Relaxed structures: amorphous SiO2/HfO2 with an oxide layer of 50% Ag and 50% Nd

Each slab has the added oxide between SiO2 below and HfO2 above. Learned potentials melted, quenched and relaxed it. DFT then relaxed only its middle, for up to 12 steps.

A slab (Ag4Hf24Nd4O104Si24), relaxed in r2SCAN:
160
Lattice="10.5 0 0 0 10.5 0 0 0 29" pbc="T T F"
O 8.882 0.385 5.076
O 0.942 1.291 5.17
O 3.593 0.827 5.303
O 0.524 9.231 5.299
O 6.196 0.616 5.389
O 0.556 6.672 5.531
Si 10.387 0.167 5.656
O 2.601 3.229 5.811
Si 7.65 1.052 5.922
Si 2.325 1.642 5.912
O 7.774 2.646 5.869
O 9.667 4.363 6.027
O 2.803 8.039 6.035
O 5.389 7.23 6.218
Si 1.197 8.036 6.151
Si 4.857 0.524 6.287
O 7.023 5.058 6.292
Si 8.195 3.984 6.648
O 4.294 5.002 6.623
Si 0.125 5.529 6.597
Si 5.708 5.776 6.88
Si 4.173 8.086 6.896
Si 2.924 4.26 7.027
O 4.696 9.592 6.988
O 10.269 0.291 7.267
O 1.544 5.079 7.257
O 7.701 0.554 7.474
O 2.305 1.253 7.515
O 4.858 1.587 7.545
O 9.619 6.216 7.691
O 0.794 8.129 7.749
O 8.339 3.732 8.245
O 8.791 8.791 8.171
Si 8.999 10.402 8.177
Si 3.509 1.893 8.422
O 3.242 3.494 8.432
O 3.883 7.493 8.39
Si 9.894 7.629 8.427
O 5.988 5.991 8.467
Si 5.008 6.814 9.495
O 9.359 0.297 9.682
O 3.247 1.232 9.836
Si 8.484 3.726 9.857
O 10.15 7.44 9.99
Ag 2.564 8.658 9.996
O 5.82 8.105 10.06
O 10.053 3.995 10.219
O 6.809 0.007 10.297
O 7.921 2.293 10.274
Si 8.19 0.778 10.697
O 4.371 6 10.686
O 7.66 4.635 10.995
Si 5.909 9.382 11.027
O 4.406 10.01 11.255
Si 3.602 0.916 11.36
O 1.868 7.164 11.522
Si 0.276 7.284 11.474
Si 0.007 4.331 11.763
O 4.386 2.233 11.879
O 1.533 4.082 12.083
O 10.135 5.919 12.105
O 8.574 0.571 12.215
O 2.292 0.597 12.253
O 10.281 8.564 12.318
Si 7.812 4.044 12.539
O 6.484 9.119 12.492
Nd 3.174 5.503 12.584
O 9.376 3.581 12.709
O 6.864 2.725 12.79
Si 5.276 2.571 13.198
Ag 6.983 7.22 13.406
O 7.416 5.057 13.742
Si 2.017 0.148 13.789
Hf 7.357 0.174 13.755
O 4.808 3.952 13.877
Si 10.118 8.988 13.868
O 5.352 1.181 14.03
O 0.408 10.447 14.063
O 2.804 9.272 14.182
O 8.581 9.051 14.271
Ag 10.284 5.596 14.634
O 0.333 7.901 14.839
O 2.564 1.188 14.898
O 2.752 6.172 14.911
O 6.205 9.663 15.175
O 8.252 0.985 15.296
O 0.981 3.927 15.344
Hf 6.155 4.862 15.482
Hf 4.346 10.285 15.467
O 5.764 6.662 15.606
Hf 2.146 8.003 15.847
Ag 8.42 7.157 15.976
Nd 0.434 1.79 16.083
Hf 2.433 4.77 16.438
O 3.984 8.542 16.424
O 4.49 4.314 16.639
Hf 7.211 0.005 16.809
O 1.607 9.807 16.942
O 7.419 4.926 17.023
O 5.072 0.584 17.06
O 1.736 6.541 17.264
O 1.945 2.988 17.423
O 7.201 8.516 17.449
O 7.215 1.812 17.605
Nd 5.34 7.245 17.843
O 9.105 10.372 17.75
Nd 5.06 2.6 18.162
O 9.653 3.2 18.202
O 9.543 6.775 18.258
Hf 8.561 4.981 18.845
Hf 8.665 8.555 18.943
Hf 1.726 10.144 18.929
Hf 8.678 1.538 18.971
O 2.78 4.865 19.107
O 0.363 1.255 19.233
O 3.074 1.306 19.162
Hf 1.184 3.218 19.241
Hf 1.108 6.775 19.205
O 2.888 8.368 19.159
O 7.157 6.675 19.339
O 7.14 3.392 19.415
O 0.254 8.678 19.398
O 7.32 10.251 19.444
O 0.184 4.989 19.581
O 4.718 6.679 20.376
O 4.704 3.154 20.45
O 4.756 10.142 20.527
O 8.254 4.999 20.948
O 8.233 1.549 20.971
Hf 3.69 4.942 20.982
O 8.225 8.398 20.953
Hf 3.761 1.353 21.096
O 2.229 3.146 21.061
O 2.209 6.67 21.05
Hf 3.746 8.436 21.068
O 2.288 10.155 21.081
Hf 6.67 3.182 21.351
Hf 6.67 6.686 21.351
Hf 6.67 10.183 21.354
O 5.78 1.433 21.976
O 10.255 3.173 22.007
O 5.781 4.934 21.969
O 10.254 6.679 22.01
O 5.779 8.433 21.977
O 10.254 10.177 22.019
Hf 9.192 1.431 22.723
Hf 9.194 4.932 22.711
Hf 9.192 8.432 22.719
O 2.832 1.429 22.897
Hf 1.506 3.178 22.944
O 2.834 4.933 22.895
Hf 1.507 6.68 22.946
O 2.836 8.432 22.907
Hf 1.507 10.177 22.949
O 7.978 3.181 23.07
O 7.976 6.675 23.066
O 7.975 10.177 23.076
O 0.467 1.432 23.793
O 0.467 4.926 23.783
O 0.466 8.426 23.791

A slab (Ag4Hf24Nd4O104Si24), relaxed in r2SCAN:
160
Lattice="10.5 0 0 0 10.5 0 0 0 29" pbc="T T F"
O 8.595 2.858 5.25
O 0.786 3.398 5.426
O 10.207 0.818 5.515
O 5.875 2.416 5.572
O 2.65 5.409 5.589
O 3.262 2.797 5.725
O 3.583 8.041 5.799
O 1.741 9.798 5.791
Si 10.053 2.413 5.853
O 4.184 0.282 6.011
Si 2.167 3.931 6.13
Si 7.246 3.088 6.152
O 9.866 8.601 6.209
Si 4.482 1.883 6.256
Si 0.245 10.005 6.325
O 7.181 4.684 6.434
O 5.073 6.066 6.363
Si 3.532 6.531 6.403
O 7.477 7.368 6.4
Si 3.209 9.513 6.386
Si 6.567 6.095 6.937
Si 8.673 8.107 7.233
O 10.048 2.59 7.463
O 7.49 2.323 7.561
O 4.572 2.184 7.845
O 2.063 4.099 7.764
O 2.935 6.519 7.923
O 0.291 10.341 7.915
O 3.147 9.309 7.988
O 8.343 9.506 8.027
Si 8.811 2.454 8.483
O 8.938 7.068 8.502
O 6.499 6.269 8.558
Si 2.335 5.307 8.835
Si 9.527 10.202 8.925
O 2.721 1.236 9.305
Si 3.795 2.539 9.295
O 8.987 1.147 9.399
Si 2.997 10.101 9.407
O 8.833 3.735 9.458
Si 7.666 6.885 9.514
O 3.449 4.188 9.562
O 1.309 5.743 9.927
O 9.864 9.386 10.237
O 4.406 9.848 10.174
O 7.254 8.233 10.294
O 1.904 9.27 10.263
O 4.612 2.297 10.691
O 7.989 5.865 10.7
Si 8.663 4.399 10.906
Si 0.609 8.961 11.191
Si 0.844 5.868 11.482
O 0.295 7.388 11.528
O 10.058 4.844 11.636
Si 4.662 9.776 11.766
Ag 5.506 4.579 11.928
Si 7.286 8.648 11.868
O 7.767 3.688 11.98
O 6.279 9.906 12.03
Si 4.188 2.091 12.31
O 4.246 8.314 12.36
O 3.868 0.475 12.492
O 8.66 8.792 12.638
O 0.715 9.735 12.566
O 1.721 5.559 12.732
O 6.649 7.323 12.675
O 2.916 2.962 12.792
Ag 0.977 2.18 13.008
O 5.482 2.471 13.145
Si 5.148 7.42 13.387
O 9.648 1.334 13.599
O 4.68 5.918 13.644
Nd 8.79 6.225 13.631
Nd 7.63 2.398 13.888
Hf 9.828 9.927 14.024
Nd 2.822 4.885 14.561
O 8.655 4.334 14.795
O 5.399 8.29 14.756
O 2.637 7.309 15.034
O 9.653 7.84 15.034
O 7.907 10.132 15.01
Ag 2.216 0.914 15.174
O 0.779 9.828 15.422
O 7.274 6.467 15.477
O 2.943 2.918 15.89
O 6.561 3.046 15.88
Hf 7.456 8.424 15.952
Hf 1.027 7.929 16.103
Hf 4.166 7.65 16.29
Hf 7.411 4.649 16.401
Ag 6.858 0.846 16.486
O 1.067 5.816 16.522
O 4.296 5.814 16.965
O 0.688 2.784 17.186
O 2.841 8.727 17.236
O 5.831 8.456 17.329
Si 2.314 2.808 17.353
O 8.465 8.593 17.573
O 9.041 4.332 17.736
O 2.87 1.475 18.14
O 0.551 7.817 18.101
O 9.1 1.648 18.211
Si 9.963 2.991 18.2
O 2.598 4.103 18.314
O 6.509 5.002 18.307
O 6.15 1.311 18.495
Hf 1.056 5.638 18.482
Hf 4.42 5.173 18.895
O 2.634 6.468 19.239
Hf 4.402 1.423 19.345
Hf 6.285 8.419 19.278
Hf 9.394 8.366 19.305
Nd 2.35 8.765 19.466
Hf 7.808 1.33 19.646
O 10.464 3.612 19.614
Hf 8.172 5.019 19.579
O 7.704 7.037 19.616
O 4.784 3.284 19.847
O 10.129 6.394 19.85
O 7.69 9.793 19.782
O 5.103 6.831 19.857
O 0.151 9.837 19.909
O 4.784 9.943 19.856
O 7.6 3.216 20.098
O 3.757 1.38 21.511
O 9.008 1.386 21.505
O 3.753 4.883 21.509
O 9.002 4.885 21.506
O 3.756 8.383 21.512
O 9.005 8.377 21.509
O 1.033 1.379 21.707
O 6.285 1.38 21.698
O 1.031 4.88 21.711
O 6.28 4.88 21.699
O 1.033 8.374 21.71
O 6.282 8.38 21.7
Hf 5.167 3.129 21.99
Hf 10.418 3.129 21.993
Hf 5.166 6.63 21.988
Hf 10.416 6.627 21.998
Hf 5.166 10.13 21.993
Hf 10.42 10.127 21.992
Hf 2.504 1.377 23.096
Hf 7.754 1.38 23.088
Hf 2.505 4.878 23.097
Hf 7.751 4.879 23.09
Hf 2.504 8.376 23.099
Hf 7.752 8.379 23.091
O 1.355 3.128 23.523
O 3.797 3.129 23.462
O 6.604 3.13 23.516
O 9.045 3.132 23.461
O 1.357 6.627 23.529
O 3.8 6.63 23.465
O 6.604 6.63 23.514
O 9.046 6.629 23.47
O 1.355 10.126 23.521
O 3.798 10.132 23.468
O 6.605 10.13 23.517
O 9.046 10.133 23.459

A slab (Ag4Hf24Nd4O104Si24), relaxed in r2SCAN:
160
Lattice="10.5 0 0 0 10.5 0 0 0 29" pbc="T T F"
O 2.804 2.815 5.275
O 8.186 3.61 5.257
O 5.684 2.677 5.423
O 4.209 0.537 5.486
O 9.304 6.249 5.513
O 7.726 0.898 5.641
O 0.268 4.088 5.596
O 0.856 7.983 5.698
Si 4.201 2.12 5.848
Si 7.235 2.443 5.931
Si 9.264 4.665 5.93
O 8.827 8.846 5.939
O 6.186 9.282 5.919
O 3.549 8.567 6.006
Si 1.425 3.113 6.167
Si 9.853 7.605 6.249
Si 4.667 9.713 6.307
Si 7.643 9.903 6.332
O 0.707 1.694 6.561
Si 2.077 8.446 6.681
O 1.689 9.894 7.286
O 4.124 2.274 7.454
O 8.797 4.752 7.484
O 7.365 2.613 7.553
O 1.978 3.761 7.552
Si 0.971 0.713 7.844
O 2.145 7.383 7.914
O 10.065 7.369 7.876
O 4.688 10.034 7.896
O 7.71 10.076 7.943
Si 2.926 2.761 8.421
Si 7.881 3.848 8.471
O 10.11 0.345 8.606
O 1.993 1.491 8.851
Si 0.854 7.152 8.879
O 6.716 4.728 9.149
Si 4.71 10.098 9.489
O 3.38 3.668 9.65
Si 7.567 10.061 9.551
O 8.823 3.29 9.669
O 0.851 8.611 9.656
O 6.126 9.419 9.949
Si 10.318 9.798 9.897
O 0.588 6.05 9.985
O 3.362 9.382 9.989
O 4.678 1.07 10.224
O 8.834 9.275 10.233
O 7.688 1.002 10.261
Si 6.601 4.756 10.786
Si 8.146 2.405 10.886
Si 3.669 4.221 11.124
O 5.04 5.071 11.128
O 0.811 10.415 11.092
Si 2.296 9.578 11.198
O 6.785 3.203 11.286
O 7.574 5.772 11.528
O 2.61 5.301 11.683
Si 4.313 1.313 11.802
O 2.27 8.145 11.895
O 9.239 2.511 12.037
O 3.735 2.844 12.017
O 3.044 0.254 12.148
Nd 10.044 5.126 12.115
Ag 1.143 1.893 12.315
Si 2.478 6.679 12.589
O 5.375 0.948 12.925
Ag 5.842 6.565 12.932
O 1.09 6.466 13.403
O 0.788 3.602 13.643
O 3.707 6.855 13.632
Ag 9.414 1.589 13.99
O 8.699 5.387 13.969
Nd 4.484 0.164 14.812
O 2.319 9.675 15.116
O 7.792 3.109 15.177
Si 8.424 4.686 15.342
Hf 1.306 3.383 15.481
Nd 2.033 7.177 15.463
Ag 6.628 7.215 15.506
O 2.594 1.654 15.601
O 0.155 1.213 15.84
O 5.201 8.755 15.83
Si 1.593 0.361 15.905
O 2.391 4.864 15.94
O 0.122 8.363 16.021
O 9.884 4.457 16.153
O 6.213 1.146 16.254
O 7.261 5.33 16.287
Si 7.268 2.347 16.49
O 8.558 2.286 17.534
O 1.338 10.421 17.512
O 6.362 3.118 17.637
O 3.63 6.998 17.609
Nd 5.085 5.084 17.702
O 3.844 10.379 17.74
O 0.893 3.178 17.784
O 1.129 6.66 17.753
Hf 4.946 8.581 17.784
O 9.116 6.686 17.93
Hf 10.297 8.371 17.852
O 3.826 3.007 17.961
O 9.231 10.156 17.963
Hf 10.39 1.361 18.063
Hf 10.467 5.087 18.063
Hf 5.121 1.412 18.286
O 6.256 7.195 18.394
O 6.258 9.966 18.476
Hf 2.51 6.755 19.331
Hf 2.441 3.222 19.366
Hf 7.693 3.185 19.388
Hf 7.781 6.546 19.404
O 1.277 8.563 19.386
Hf 2.506 10.213 19.35
Hf 7.895 10.32 19.447
O 6.623 4.859 19.503
O 1.329 1.412 19.561
O 1.349 4.968 19.568
O 6.574 1.569 19.712
O 9.161 4.772 19.68
O 9.164 1.521 19.842
O 3.813 5.069 19.761
O 3.849 8.508 19.782
O 3.857 1.368 19.902
O 8.719 8.442 19.853
O 2.677 3.201 21.496
O 7.928 3.209 21.499
O 2.683 6.707 21.495
O 7.931 6.706 21.501
O 2.681 10.213 21.499
O 7.932 10.206 21.5
O 5.206 3.204 21.693
O 10.456 3.207 21.695
O 5.209 6.707 21.697
O 10.459 6.705 21.689
O 5.21 10.207 21.69
O 10.458 10.206 21.697
Hf 4.091 1.455 21.983
Hf 9.344 1.456 21.983
Hf 4.095 4.955 21.979
Hf 9.342 4.956 21.984
Hf 4.096 8.457 21.981
Hf 9.344 8.455 21.984
Hf 1.429 3.205 23.083
Hf 6.677 3.205 23.083
Hf 1.43 6.704 23.078
Hf 6.681 6.705 23.086
Hf 1.43 10.206 23.085
Hf 6.679 10.206 23.083
O 2.724 4.955 23.449
O 0.281 1.456 23.511
O 2.723 1.457 23.459
O 5.53 1.455 23.509
O 7.971 1.458 23.454
O 0.283 4.958 23.509
O 5.532 4.956 23.508
O 7.974 4.957 23.459
O 0.283 8.453 23.509
O 2.724 8.458 23.451
O 5.533 8.459 23.511
O 7.974 8.456 23.457

A slab (Ag4Hf24Nd4O104Si24), relaxed in r2SCAN:
160
Lattice="10.5 0 0 0 10.5 0 0 0 29" pbc="T T F"
O 7.322 1.73 5.417
O 6.641 9.567 5.497
O 9.236 10.458 5.525
O 0.609 8.67 5.642
O 7.77 4.581 5.734
O 7.495 7.1 5.683
O 1.306 0.767 5.885
O 10.034 6.24 5.948
Si 7.697 0.242 5.969
O 2.22 6.694 6.142
O 4.83 7.526 6.084
Si 6.352 8.117 6.229
Si 0.179 10.134 6.18
Si 7.357 3.101 6.323
Si 8.454 5.959 6.325
O 3.028 2.708 6.355
O 4.219 4.967 6.445
Si 0.727 7.261 6.442
Si 3.73 6.478 6.709
O 5.844 3.1 6.94
Si 1.938 1.7 7.057
Si 4.263 3.494 7.111
O 8.655 2.882 7.252
O 7.672 0.173 7.603
O 6.643 8.289 7.811
O 0.143 10.117 7.81
O 0.671 2.4 7.858
O 8.443 6.073 7.958
O 0.541 7.594 8.043
O 2.887 0.908 8.144
O 3.634 6.554 8.306
Si 9.725 2.888 8.439
Si 7.491 9.409 8.612
O 3.903 3.24 8.704
Si 0.024 8.908 8.891
O 10.012 4.357 9.074
O 8.917 8.801 9.059
Si 3.43 1.846 9.356
Si 8.95 5.552 9.402
O 9.057 1.828 9.523
Si 3.883 6.274 9.892
O 7.058 10.252 9.93
O 5.43 5.923 10.137
O 6.453 2.262 10.225
O 0.895 9.161 10.184
Si 7.664 1.252 10.313
O 9.544 6.754 10.322
O 7.95 4.798 10.47
O 3.111 4.982 10.489
O 3.398 7.61 10.694
O 3.4 1.775 10.885
Nd 5.281 3.983 11.195
Ag 1.338 4.498 11.575
O 0.418 0.547 11.828
O 8.338 1.04 11.834
O 9.738 3.287 11.816
Si 9.084 7.217 11.841
Si 0.812 9.445 11.78
Si 8.493 4.401 11.981
O 7.589 7.779 12.041
Si 9.783 1.672 12.272
Si 3.443 7.951 12.271
O 10.157 8.373 12.319
O 2.265 9.122 12.436
O 9.218 5.752 12.605
O 4.941 8.473 12.646
O 7.238 3.894 12.813
Ag 2.735 2.034 13.154
O 2.999 6.679 13.193
Si 6.406 7.927 13.229
O 4.123 4.17 13.273
O 9.983 1.801 13.84
O 6.155 6.508 13.882
O 1.474 4.671 13.962
Si 3.024 5.191 13.966
O 6.949 9.09 14.233
O 0.411 9.812 14.673
Nd 8.7 0.026 14.8
Nd 6.214 4.551 14.878
Ag 1.029 7.39 14.853
O 2.339 1.323 15.263
Nd 10.175 3.64 15.262
Ag 5.056 9.594 15.353
O 3.558 5.361 15.477
O 2.8 9.107 15.512
Si 1.709 10.329 15.458
O 8.118 1.998 15.594
O 8.361 5.07 15.577
O 1.439 3.591 17.017
O 1.552 6.998 17.147
O 1.409 10.481 17.101
O 6.714 3.656 17.216
O 9.252 10.416 17.203
O 4.01 3.459 17.299
O 6.81 7.072 17.287
O 6.783 10.452 17.252
O 3.981 0.091 17.356
Hf 2.843 5.305 17.439
O 4.057 7.078 17.413
O 9.31 7.136 17.391
Hf 2.763 1.842 17.46
O 9.315 3.519 17.467
Hf 7.93 1.848 17.575
Hf 8.057 5.371 17.597
Hf 2.804 8.693 17.61
Hf 7.935 8.752 17.792
Hf 0.089 0.029 18.79
Hf 5.365 0.069 18.838
Hf 5.379 3.566 18.824
Hf 0.219 7.007 18.812
O 1.308 1.765 18.886
Hf 0.248 3.556 18.858
Hf 5.439 7.012 18.863
O 6.485 1.816 19.014
O 1.358 5.269 18.973
O 1.286 8.796 18.992
O 6.563 5.295 19.091
O 9.267 1.688 19.247
O 4.019 5.261 19.212
O 6.53 8.792 19.191
O 3.972 1.795 19.259
O 9.331 5.318 19.276
O 4.02 8.831 19.284
O 9.262 8.855 19.323
O 5.168 0.04 20.948
O 5.166 3.543 20.948
O 5.167 7.039 20.947
O 10.419 0.04 20.959
O 10.417 3.538 20.955
O 10.419 7.043 20.954
O 2.64 0.043 21.141
O 7.893 0.041 21.148
O 2.636 3.541 21.14
O 7.891 3.542 21.148
O 2.641 7.041 21.148
O 7.889 7.044 21.143
Hf 3.756 1.793 21.428
Hf 9.008 1.792 21.44
Hf 3.754 5.29 21.43
Hf 9.004 5.294 21.434
Hf 3.757 8.793 21.428
Hf 9.009 8.791 21.439
Hf 1.175 0.04 22.54
Hf 6.42 0.039 22.534
Hf 1.17 3.539 22.538
Hf 6.417 3.541 22.535
Hf 1.17 7.041 22.539
Hf 6.417 7.04 22.533
O 5.124 1.793 22.901
O 10.376 1.792 22.916
O 5.12 5.292 22.905
O 10.373 5.295 22.906
O 5.125 8.792 22.902
O 10.378 8.79 22.914
O 2.32 1.791 22.957
O 7.565 1.791 22.961
O 2.315 5.287 22.959
O 7.563 5.293 22.958
O 2.321 8.794 22.957
O 7.566 8.789 22.961

A slab (Ag4Hf24Nd4O104Si24), relaxed in r2SCAN:
160
Lattice="10.5 0 0 0 10.5 0 0 0 29" pbc="T T F"
O 2.17 0.05 5.322
O 4.675 0.869 5.347
O 9.89 1.242 5.281
O 7.197 1.579 5.524
O 4.207 8.718 5.683
O 5.341 3.475 5.802
Si 0.76 0.581 5.974
Si 3.661 10.243 5.951
Si 5.706 1.906 6.066
O 4.379 6.017 6.061
O 2.787 3.875 6.163
Si 8.631 1.666 6.274
Si 4.265 4.461 6.516
Si 4.683 7.5 6.673
O 0.191 9.733 6.681
O 0.354 4.46 6.832
O 1.183 1.843 6.899
O 8.65 3.185 6.863
O 6.298 7.531 6.935
Si 1.56 3.396 7.111
O 8.454 5.859 7.238
O 8.646 0.603 7.516
Si 9.352 4.511 7.467
O 3.704 10.429 7.576
O 5.608 1.663 7.684
Si 7.62 7.162 7.822
O 8.622 8.437 7.819
Si 9.533 9.768 7.823
O 3.813 7.754 8.029
O 4.452 4.374 8.14
Si 4.726 0.668 8.607
O 2.054 3.38 8.656
O 5.754 9.842 8.849
O 9.582 4.357 9.063
O 10.203 9.94 9.306
O 7.132 6.793 9.352
Si 3.066 7.573 9.417
O 1.667 8.339 9.454
Si 3.661 4.643 9.559
O 2.666 5.992 9.623
Ag 1.56 1.651 9.807
O 4.295 0.617 10.187
O 4.956 5.459 10.291
Si 5.105 9.557 10.303
O 7.304 4.368 10.424
Si 0.622 9.141 10.402
Si 8.96 4.271 10.549
Si 6.491 5.824 10.525
O 4.053 8.334 10.496
O 3.373 3.565 10.756
O 9.404 2.79 11.006
Ag 5.863 2.657 11.063
O 1.522 10.26 11.243
Ag 1.116 5.787 11.392
O 10.393 8.195 11.43
O 6.267 9.362 11.361
O 8.445 0.506 11.605
O 9.393 5.41 11.577
O 6.673 6.469 12.002
Si 9.196 1.786 12.258
Si 7.128 10.355 12.33
O 2.823 1.68 12.4
Si 3.076 3.337 12.396
Si 1.654 0.597 12.652
O 6.116 1.047 12.669
O 0.24 1.405 12.751
Nd 8.745 7.342 12.771
O 1.711 4.082 12.855
O 4.463 3.879 13.053
O 7.729 9.335 13.404
O 8.618 2.476 13.574
O 1.756 10.202 14.02
Nd 5.438 6.082 14.153
Nd 5.872 2.495 14.366
Nd 0.33 3.117 14.55
O 6.913 4.468 14.837
O 7.912 6.741 14.804
O 2.774 2.471 14.853
Ag 7.06 9.63 15.4
Si 0.905 10.04 15.441
O 0.16 8.605 15.498
O 0.086 0.968 15.63
Si 7.962 5.389 15.683
O 5.241 7.712 15.667
O 5.421 0.982 15.83
O 4.306 4.5 15.837
O 9.459 4.713 15.772
Si 3.09 3.419 16.073
O 1.557 3.803 16.605
O 7.087 5.621 17.108
O 1.452 9.994 17.055
O 1.37 6.439 17.432
O 3.783 2.763 17.471
O 6.474 2.864 17.538
O 6.567 9.837 17.537
O 9.529 2.83 17.645
O 9.371 6.525 17.564
Hf 0.113 8.117 17.562
Hf 5.205 8.21 17.552
O 9.323 9.823 17.626
O 4.026 9.863 17.565
Hf 0.046 4.815 17.69
Hf 5.381 1.043 17.75
Hf 10.398 1.02 17.759
O 4.277 6.348 17.831
Hf 5.369 4.559 17.855
O 1.497 1.255 18.95
Hf 2.676 6.471 19.031
O 6.729 7.876 18.961
Hf 2.71 9.921 19.022
Hf 7.924 2.843 19.051
Hf 7.976 6.317 19.058
O 1.482 8.289 19.09
Hf 7.905 9.748 19.082
Hf 2.65 2.924 19.194
O 1.526 4.584 19.178
O 6.845 1.084 19.268
O 6.767 4.622 19.383
O 9.339 4.647 19.439
O 4.014 1.148 19.517
O 9.302 1.062 19.521
O 4.08 4.462 19.512
O 9.26 8.096 19.535
O 3.959 8.193 19.516
O 8.146 2.848 21.173
O 2.895 2.854 21.177
O 2.888 6.363 21.181
O 8.14 6.358 21.174
O 2.886 9.861 21.178
O 8.136 9.858 21.171
O 0.173 2.855 21.365
O 5.423 2.856 21.365
O 0.166 6.357 21.372
O 5.415 6.358 21.375
O 0.164 9.858 21.372
O 5.414 9.857 21.373
Hf 4.301 1.108 21.66
Hf 9.552 1.107 21.657
Hf 4.306 4.605 21.661
Hf 9.557 4.603 21.656
Hf 4.299 8.109 21.666
Hf 9.551 8.108 21.658
Hf 1.639 2.855 22.759
Hf 6.89 2.853 22.756
Hf 1.637 6.358 22.763
Hf 6.89 6.355 22.758
Hf 1.635 9.859 22.762
Hf 6.887 9.856 22.758
O 2.93 1.108 23.134
O 8.18 1.102 23.131
O 2.933 4.606 23.13
O 8.184 4.602 23.124
O 2.928 8.113 23.138
O 8.18 8.107 23.128
O 0.487 1.111 23.187
O 5.74 1.109 23.186
O 0.493 4.605 23.185
O 5.745 4.604 23.186
O 0.488 8.108 23.185
O 5.74 8.107 23.188

A slab (Ag4Hf24Nd4O104Si24), relaxed in r2SCAN:
160
Lattice="10.5 0 0 0 10.5 0 0 0 29" pbc="T T F"
O 2.688 8.373 5.221
O 8.114 7.74 5.318
O 5.634 8.903 5.261
O 0.233 7.231 5.542
O 8.917 5.226 5.553
O 9.83 2.774 5.766
O 2.514 5.866 5.891
Si 4.132 8.754 5.923
O 1.936 1.716 6.041
O 7.098 3.295 5.969
Si 9.237 6.753 5.981
Si 1.753 7.309 6.068
Si 7.04 8.724 6.065
O 4.581 2.198 6.231
O 4.945 4.82 6.211
Si 8.638 3.799 6.266
O 7.721 10.191 6.284
O 3.812 10.216 6.531
O 10.269 0.332 6.637
Si 0.407 1.832 6.593
Si 5.612 3.394 6.635
Si 3.354 1.25 6.742
Si 3.883 5.871 6.786
O 4.424 7.41 6.811
Si 8.854 0.055 7.397
O 9.16 6.843 7.604
O 6.888 8.104 7.587
O 1.863 7.658 7.688
O 8.757 3.938 7.893
O 0.353 2.418 8.131
O 8.46 1.379 8.247
O 5.71 3.415 8.239
O 3.043 1.366 8.311
O 3.432 5.638 8.341
O 9.001 9.326 8.441
Si 8.254 7.881 8.458
Si 9.342 2.672 8.725
Si 2.546 6.866 8.966
O 3.836 7.601 9.643
Si 3.028 1.939 9.845
Si 5.594 3.585 9.859
O 8.086 7.323 9.956
O 2.164 3.308 10.12
O 4.517 2.424 10.243
O 5.301 5.181 10.21
O 1.442 6.851 10.158
Ag 0.284 8.943 10.159
O 9.417 2.835 10.283
O 6.924 3.15 10.611
Si 4.712 6.642 10.66
O 2.379 0.815 10.881
O 5.83 7.675 11.172
Si 7.437 7.799 11.431
Si 8.263 2.785 11.47
O 8.136 9.254 11.575
Si 1.852 3.598 11.699
Si 1.932 6.478 11.723
O 3.539 6.276 11.752
O 0.002 10.479 11.762
O 1.143 5.051 11.872
O 8.194 1.258 12.04
Si 1.298 0.924 12.156
O 0.812 2.472 12.172
Si 8.944 10.379 12.483
O 3.207 3.594 12.552
O 8.631 3.828 12.581
O 7.688 6.906 12.726
O 1.44 7.426 12.884
Nd 9.547 5.659 13.396
O 1.868 0.636 13.626
O 5.443 3.892 13.995
O 9.078 9.995 13.999
Si 3.852 3.755 14.068
O 3.448 5.166 14.743
Nd 6.11 6.121 14.654
O 4.309 7.736 14.694
Hf 2.375 6.867 14.771
O 3.262 2.496 14.888
Si 1.859 1.629 15.019
O 0.67 5.708 14.984
O 0.537 2.546 15.105
Ag 6.681 2.505 15.066
O 8.218 5.106 15.066
Ag 9.175 1.314 15.412
Ag 0.153 9.415 15.83
Nd 5.225 9.379 16.099
O 6.92 0.701 16.227
O 2.085 0.63 16.257
O 1.904 7.899 16.297
O 6.652 7.551 16.357
Nd 9.842 4.421 16.508
O 8.784 2.356 17.885
O 0.908 5.741 17.941
O 3.749 9.345 17.903
O 8.92 9.459 17.945
O 0.944 2.691 17.978
O 8.784 6.111 17.95
O 3.494 2.565 18.145
O 3.485 5.951 18.114
Hf 7.64 0.673 18.161
Hf 7.634 7.753 18.173
O 1.187 9.534 18.235
O 6.367 9.477 18.168
Hf 2.136 0.885 18.323
Hf 2.185 7.693 18.314
Hf 2.172 4.244 18.559
O 5.841 4.256 19.19
O 6.03 1.063 19.341
O 6.058 7.409 19.405
Hf 4.846 2.615 19.619
Hf 9.967 2.562 19.58
Hf 4.824 5.893 19.623
Hf 9.987 5.928 19.604
Hf 4.857 9.48 19.558
Hf 10.183 9.492 19.617
O 0.736 7.631 19.738
O 0.714 0.872 19.779
O 3.507 0.62 19.973
O 8.714 0.69 20.017
O 0.779 4.237 19.975
O 3.522 7.825 20.023
O 8.729 7.785 20.034
O 8.789 4.237 20.095
O 3.448 4.253 20.149
O 4.632 2.494 21.715
O 9.883 2.487 21.718
O 4.638 5.987 21.715
O 9.887 5.989 21.715
O 4.637 9.485 21.718
O 9.886 9.486 21.717
O 2.107 2.487 21.913
O 7.357 2.488 21.912
O 2.113 5.99 21.907
O 7.362 5.989 21.915
O 2.111 9.488 21.913
O 7.361 9.487 21.909
Hf 3.223 0.738 22.202
Hf 8.475 0.738 22.201
Hf 3.226 4.239 22.199
Hf 8.474 4.238 22.201
Hf 3.23 7.739 22.201
Hf 8.479 7.738 22.202
Hf 0.637 2.487 23.301
Hf 5.887 2.488 23.299
Hf 0.644 5.988 23.297
Hf 5.891 5.988 23.301
Hf 0.641 9.486 23.301
Hf 5.894 9.486 23.299
O 1.787 0.737 23.728
O 4.597 0.744 23.67
O 7.037 0.736 23.724
O 9.846 0.739 23.674
O 1.788 4.238 23.723
O 4.594 4.241 23.676
O 7.036 4.237 23.726
O 9.847 4.241 23.672
O 1.794 7.736 23.724
O 4.603 7.737 23.675
O 7.043 7.739 23.727
O 9.853 7.739 23.675
